Relaxed structures: Fm-3m Al(110) on Pnma BaSi2O5(100)

10 cells of Al(110) on 3 of BaSi2O5(100), with [001] along [010]; the film is strained by −2.3% and −3.7% in the plane and +3.5% along its normal. The learned potential PET-MAD placed the film on the substrate, for up to three pairs of terminations. DFT then relaxed up to 6 Å on each side of the interface, with the rest of the substrate held and the rest of the film rigid, and the same atoms of each slab alone.

The interface (Al90Ba18O90Si36), relaxed in r2SCAN+rVV10:
234
Lattice="0 7.658 0 -13.742 0 0 0 0 46.08" pbc="T T F"
Ba -10.48 1.917 6.714
Ba -5.899 1.917 6.714
Ba -1.319 1.917 6.714
O -12.558 0.407 7.059
O -7.978 0.407 7.059
O -3.397 0.407 7.059
O -12.557 3.424 7.062
O -7.977 3.424 7.062
O -3.396 3.424 7.062
O -13.538 5.745 8.034
O -8.957 5.745 8.034
O -4.376 5.745 8.034
Si -13.089 4.213 8.317
Si -8.508 4.213 8.317
Si -3.928 4.213 8.317
Si -13.089 7.277 8.316
Si -8.508 7.277 8.316
Si -3.927 7.277 8.316
O -9.861 0.405 8.844
O -5.281 0.405 8.844
O -0.7 0.405 8.844
O -9.865 3.428 8.843
O -5.284 3.428 8.843
O -0.703 3.428 8.843
O -12.154 4.273 9.668
O -7.573 4.273 9.668
O -2.992 4.273 9.668
O -12.15 7.214 9.664
O -7.569 7.214 9.664
O -2.988 7.214 9.664
Si -10.821 0.359 10.167
Si -6.241 0.359 10.167
Si -1.66 0.359 10.167
Si -10.823 3.472 10.168
Si -6.242 3.472 10.168
Si -1.661 3.472 10.168
O -11.264 1.915 10.447
O -6.683 1.915 10.447
O -2.103 1.915 10.447
O -10.244 4.107 11.488
O -5.664 4.107 11.488
O -1.083 4.107 11.488
O -10.244 7.38 11.488
O -5.664 7.38 11.488
O -1.083 7.38 11.488
Ba -12.746 5.743 12.058
Ba -8.165 5.743 12.058
Ba -3.584 5.743 12.058
Ba -10.158 1.914 13.233
Ba -5.577 1.914 13.233
Ba -0.996 1.914 13.233
O -12.659 0.278 13.804
O -8.078 0.278 13.804
O -3.498 0.278 13.804
O -12.659 3.551 13.804
O -8.078 3.551 13.804
O -3.498 3.551 13.804
O -11.594 5.743 14.825
O -7.013 5.743 14.825
O -2.433 5.743 14.825
Si -12.073 4.201 15.119
Si -7.493 4.201 15.119
Si -2.912 4.201 15.119
Si -12.073 7.286 15.119
Si -7.493 7.286 15.119
Si -2.912 7.286 15.119
O -10.752 0.453 15.615
O -6.171 0.453 15.615
O -1.591 0.453 15.615
O -10.752 3.376 15.615
O -6.171 3.376 15.615
O -1.591 3.376 15.615
O -13.042 4.282 16.435
O -8.462 4.282 16.435
O -3.881 4.282 16.435
O -13.042 7.205 16.435
O -8.462 7.205 16.435
O -3.881 7.205 16.435
Si -9.783 0.372 16.932
Si -5.202 0.372 16.932
Si -0.622 0.372 16.932
Si -9.783 3.457 16.932
Si -5.202 3.457 16.932
Si -0.622 3.457 16.932
O -9.304 1.914 17.226
O -4.723 1.914 17.226
O -0.142 1.914 17.226
O -10.369 4.107 18.247
O -5.788 4.107 18.247
O -1.207 4.107 18.247
O -10.369 7.38 18.247
O -5.788 7.38 18.247
O -1.207 7.38 18.247
Ba -12.448 5.743 18.817
Ba -7.867 5.743 18.817
Ba -3.287 5.743 18.817
Ba -10.455 1.914 19.993
Ba -5.875 1.914 19.993
Ba -1.294 1.914 19.993
O -3.443 0.31 20.456
O -3.294 3.549 20.546
O -12.42 0.196 20.627
O -8.103 0.296 20.639
O -8.117 3.546 20.572
O -12.593 3.486 20.687
O -4.414 5.728 21.482
O -13.568 5.724 21.671
O -9.146 5.742 21.654
Si -3.914 4.205 21.838
Si -3.975 7.284 21.775
Si -8.625 4.207 21.914
Si -13.064 7.264 21.944
Si -13.115 4.184 22.007
Si -8.623 7.271 21.968
O -5.306 0.42 22.289
O -0.656 0.475 22.337
O -5.263 3.382 22.258
O -9.824 3.352 22.614
O -0.674 3.418 22.625
O -9.849 0.42 22.668
O -2.99 7.189 23.046
O -7.516 4.368 23.102
O -3.029 4.258 23.206
O -7.533 7.137 23.191
O -12.1 4.288 23.292
O -12.16 7.181 23.309
Si -6.259 3.444 23.539
Si -1.672 0.325 23.62
Si -6.28 0.432 23.592
O -6.839 1.946 23.706
Si -1.794 3.362 23.804
Si -10.901 0.372 23.92
O -2.239 1.821 23.921
Si -10.869 3.385 23.874
O -11.428 1.89 24.083
O -5.638 4.135 24.841
O -1.166 7.131 24.832
O -5.638 7.544 24.947
O -1.431 3.997 25.233
O -10.377 4.019 25.262
O -10.424 7.364 25.303
Ba -12.922 5.678 25.53
Ba -8.174 5.656 25.456
Ba -3.505 5.927 25.505
Al -5.669 3.375 26.531
Al -5.649 0.794 26.612
Al -1.592 3.695 27.093
Al -10.423 3.493 27.183
Al -10.412 7.643 27.335
Al -7.845 3.172 27.804
Al -13.144 0.069 28.024
Al -12.972 3.18 27.962
Al -7.649 7.531 27.994
Al -3.775 2.848 28.192
Al -3.762 0.18 28.367
Al -6.083 5.245 28.583
Al -1.45 1.543 28.729
Al -8.981 5.407 28.871
Al -11.64 5.488 28.884
Al -0.62 5.469 28.935
Al -3.302 5.361 28.998
Al -6 1.606 29.281
Al -11.607 1.568 29.405
Al -9.039 1.558 29.378
Al -2.047 3.499 30.529
Al -7.528 3.626 30.535
Al -13.065 3.551 30.615
Al -10.291 3.64 30.592
Al -4.781 3.642 30.617
Al -10.294 7.18 30.632
Al -7.537 7.23 30.639
Al -2.076 7.297 30.568
Al -4.823 7.214 30.697
Al -13.073 7.305 30.668
Al -0.701 1.596 32.032
Al -11.677 1.59 32.123
Al -8.917 1.6 32.094
Al -6.176 1.625 32.052
Al -3.448 1.6 32.055
Al -11.699 5.412 32.134
Al -8.909 5.4 32.14
Al -6.177 5.405 32.139
Al -3.4 5.411 32.121
Al -0.69 5.407 32.083
Al -13.05 3.503 33.568
Al -10.301 3.503 33.568
Al -7.553 3.503 33.568
Al -4.804 3.503 33.568
Al -2.056 3.503 33.568
Al -13.05 7.332 33.568
Al -10.301 7.332 33.568
Al -7.553 7.332 33.568
Al -4.804 7.332 33.568
Al -2.056 7.332 33.568
Al -11.674 1.588 35.038
Al -8.925 1.588 35.038
Al -6.177 1.588 35.038
Al -3.429 1.588 35.038
Al -0.68 1.588 35.038
Al -11.674 5.417 35.038
Al -8.925 5.417 35.038
Al -6.177 5.417 35.038
Al -3.429 5.417 35.038
Al -0.68 5.417 35.038
Al -13.047 3.504 36.471
Al -10.299 3.504 36.471
Al -7.55 3.504 36.471
Al -4.802 3.504 36.471
Al -2.054 3.504 36.471
Al -13.047 7.333 36.471
Al -10.299 7.333 36.471
Al -7.55 7.333 36.471
Al -4.802 7.333 36.471
Al -2.054 7.333 36.471
Al -11.671 1.589 37.949
Al -8.923 1.589 37.949
Al -6.175 1.589 37.949
Al -3.426 1.589 37.949
Al -0.678 1.589 37.949
Al -11.671 5.417 37.949
Al -8.923 5.417 37.949
Al -6.175 5.417 37.949
Al -3.426 5.417 37.949
Al -0.678 5.417 37.949
Al -13.045 3.503 39.36
Al -10.297 3.503 39.36
Al -7.548 3.503 39.36
Al -4.8 3.503 39.36
Al -2.052 3.503 39.36
Al -13.045 7.332 39.36
Al -10.297 7.332 39.36
Al -7.548 7.332 39.36
Al -4.8 7.332 39.36
Al -2.052 7.332 39.36

The strained slab of Fm-3m Al(110) alone (Al90), relaxed in r2SCAN+rVV10:
90
Lattice="0 7.658 0 -13.742 0 0 0 0 25.6" pbc="T T F"
Al -13.059 3.448 6.976
Al -10.31 3.448 6.976
Al -7.562 3.448 6.976
Al -4.814 3.448 6.976
Al -2.065 3.448 6.976
Al -13.059 7.277 6.976
Al -10.31 7.277 6.976
Al -7.562 7.277 6.976
Al -4.814 7.277 6.976
Al -2.065 7.277 6.976
Al -11.685 1.533 8.353
Al -8.936 1.533 8.353
Al -6.188 1.533 8.353
Al -3.439 1.533 8.353
Al -0.691 1.533 8.353
Al -11.685 5.362 8.352
Al -8.936 5.362 8.352
Al -6.188 5.362 8.352
Al -3.44 5.362 8.352
Al -0.691 5.362 8.352
Al -13.06 3.448 9.861
Al -10.311 3.448 9.861
Al -7.563 3.448 9.861
Al -4.814 3.448 9.861
Al -2.066 3.448 9.861
Al -13.06 7.277 9.861
Al -10.311 7.277 9.861
Al -7.563 7.277 9.861
Al -4.814 7.277 9.861
Al -2.066 7.277 9.861
Al -11.686 1.534 11.32
Al -8.938 1.534 11.32
Al -6.189 1.533 11.32
Al -3.441 1.533 11.32
Al -0.693 1.533 11.32
Al -11.686 5.362 11.32
Al -8.938 5.362 11.32
Al -6.189 5.362 11.32
Al -3.441 5.362 11.32
Al -0.693 5.362 11.32
Al -13.062 3.448 12.798
Al -10.313 3.448 12.798
Al -7.565 3.448 12.798
Al -4.816 3.448 12.798
Al -2.068 3.448 12.798
Al -13.062 7.277 12.798
Al -10.313 7.277 12.798
Al -7.565 7.277 12.798
Al -4.816 7.277 12.798
Al -2.068 7.277 12.798
Al -11.686 1.533 14.268
Al -8.938 1.533 14.268
Al -6.189 1.533 14.268
Al -3.441 1.533 14.268
Al -0.692 1.533 14.268
Al -11.686 5.362 14.268
Al -8.938 5.362 14.268
Al -6.189 5.362 14.268
Al -3.441 5.362 14.268
Al -0.692 5.362 14.268
Al -13.059 3.449 15.701
Al -10.311 3.449 15.701
Al -7.562 3.449 15.701
Al -4.814 3.449 15.701
Al -2.066 3.449 15.701
Al -13.059 7.278 15.701
Al -10.311 7.278 15.701
Al -7.562 7.278 15.701
Al -4.814 7.278 15.701
Al -2.066 7.278 15.701
Al -11.684 1.533 17.18
Al -8.935 1.533 17.18
Al -6.187 1.533 17.18
Al -3.438 1.533 17.18
Al -0.69 1.533 17.18
Al -11.684 5.362 17.18
Al -8.935 5.362 17.18
Al -6.187 5.362 17.18
Al -3.438 5.362 17.18
Al -0.69 5.362 17.18
Al -13.057 3.448 18.59
Al -10.309 3.448 18.59
Al -7.561 3.448 18.59
Al -4.812 3.448 18.59
Al -2.064 3.448 18.59
Al -13.057 7.277 18.59
Al -10.309 7.277 18.59
Al -7.561 7.277 18.59
Al -4.812 7.277 18.59
Al -2.064 7.277 18.59
